Relaxed crystal structures

BaAl2Te4 (Fddd), relaxed in r2SCAN+rVV10:
{"group": "Fddd", "origin": 2, "cell": {"a": 24.114, "b": 23.638, "c": 13.912}, "sites": [["Ba", "8a", 0.125, 0.125, 0.125], ["Ba", "8b", 0.125, 0.125, 0.625], ["Ba", "16e", 0.3764, 0.125, 0.125], ["Al", "32h", -0.0005, -0.0107, 0.1209], ["Al", "32h", -0.0004, 0.0538, 0.4201], ["Te", "32h", 0.0836, -0.0005, 0.0012], ["Te", "32h", 0.0839, 0.0002, 0.4987], ["Te", "32h", -0.001, 0.078, 0.2374], ["Te", "32h", 0.0009, 0.0932, 0.755]]}

SrAl2Te4 (Fddd), relaxed in r2SCAN+rVV10:
{"group": "Fddd", "origin": 2, "cell": {"a": 23.371, "b": 23.086, "c": 13.831}, "sites": [["Sr", "8a", 0.125, 0.125, 0.125], ["Sr", "8b", 0.125, 0.125, 0.625], ["Sr", "16e", 0.3767, 0.125, 0.125], ["Al", "32h", -0.0006, -0.0099, 0.1212], ["Al", "32h", -0.0004, 0.054, 0.4195], ["Te", "32h", 0.0865, -0.0003, 0.0014], ["Te", "32h", 0.087, 0.0001, 0.4985], ["Te", "32h", -0.0012, 0.0816, 0.2368], ["Te", "32h", 0.0011, 0.0923, 0.7504]]}

BaAl2Te4 (P2/m), relaxed in r2SCAN+rVV10:
{"group": "P2/m", "cell": {"a": 11.818, "b": 12.098, "c": 6.909, "beta": 90.24}, "sites": [["Ba", "2k", 0, 0.2509, 0.5], ["Ba", "2j", 0.5, 0.2502, 0], ["Al", "2m", 0.1328, 0, 0.0884], ["Al", "2m", 0.3672, 0, 0.5852], ["Al", "2n", 0.128, 0.5, 0.1166], ["Al", "2n", 0.3712, 0.5, 0.3819], ["Te", "2i", 0, 0.1677, 0], ["Te", "2l", 0.5, 0.1677, 0.5], ["Te", "2m", 0.1587, 0, 0.469], ["Te", "2m", 0.6594, 0, 0.0338], ["Te", "4o", 0.2496, 0.3333, 0.2485], ["Te", "2n", 0.9188, 0.5, 0.2549], ["Te", "2n", 0.4189, 0.5, 0.7537]]}
